Relaxed crystal structures

HgCd3Se4 (P-43m), relaxed in r2SCAN+rVV10:
{"group": "P-43m", "cell": {"a": 6.113}, "sites": [["Hg", "1a", 0, 0, 0], ["Cd", "3c", 0, 0.5, 0.5], ["Se", "4e", 0.2516, 0.2516, 0.2516]]}

Cd5Ga2Se8 (I-4m2), relaxed in r2SCAN+rVV10:
{"group": "I-4m2", "cell": {"a": 8.398, "c": 11.456}, "sites": [["Cd", "2a", 0, 0, 0], ["Cd", "8h", 0.2336, 0.7336, 0.25], ["Ga", "4f", 0, 0.5, 0.0079], ["Se", "8i", 0.2448, 0, 0.6003], ["Se", "8i", 0.265, 0, 0.1232]]}

MgHg2Se3 (Imm2), relaxed in r2SCAN:
{"group": "Imm2", "cell": {"a": 4.331, "b": 12.919, "c": 6.072}, "sites": [["Mg", "2a", 0, 0, 0], ["Hg", "4d", 0, 0.3346, 0.005], ["Se", "2b", 0, 0.5, 0.2713], ["Se", "4d", 0, 0.1619, 0.247]]}

HgCd3S4 (P-43m), relaxed in r2SCAN+rVV10:
{"group": "P-43m", "cell": {"a": 5.86}, "sites": [["Hg", "1a", 0, 0, 0], ["Cd", "3c", 0, 0.5, 0.5], ["S", "4e", 0.2518, 0.2518, 0.2518]]}

CdBeSe2 (Pna21), relaxed in r2SCAN+rVV10:
{"group": "Pna2_1", "cell": {"a": 6.759, "b": 8.006, "c": 6.504}, "sites": [["Cd", "4a", 0.0882, 0.1226, 0], ["Be", "4a", 0.0721, 0.6258, 0.0014], ["Se", "4a", 0.0536, 0.5985, 0.6573], ["Se", "4a", 0.1089, 0.1518, 0.5964]]}

CdBeSe2 (I-42d), relaxed in r2SCAN+rVV10:
{"group": "I-42d", "cell": {"a": 5.713, "c": 10.761}, "sites": [["Cd", "4a", 0, 0, 0], ["Be", "4b", 0, 0, 0.5], ["Se", "8d", 0.3084, 0.25, 0.125]]}

HgCd4Ga2Se8 (I-4m2), relaxed in r2SCAN+rVV10:
{"group": "I-4m2", "cell": {"a": 8.415, "c": 11.445}, "sites": [["Hg", "2a", 0, 0, 0], ["Cd", "8h", 0.233, 0.733, 0.25], ["Ga", "4f", 0, 0.5, 0.008], ["Se", "8i", 0.2451, 0, 0.6003], ["Se", "8i", 0.2668, 0, 0.1242]]}
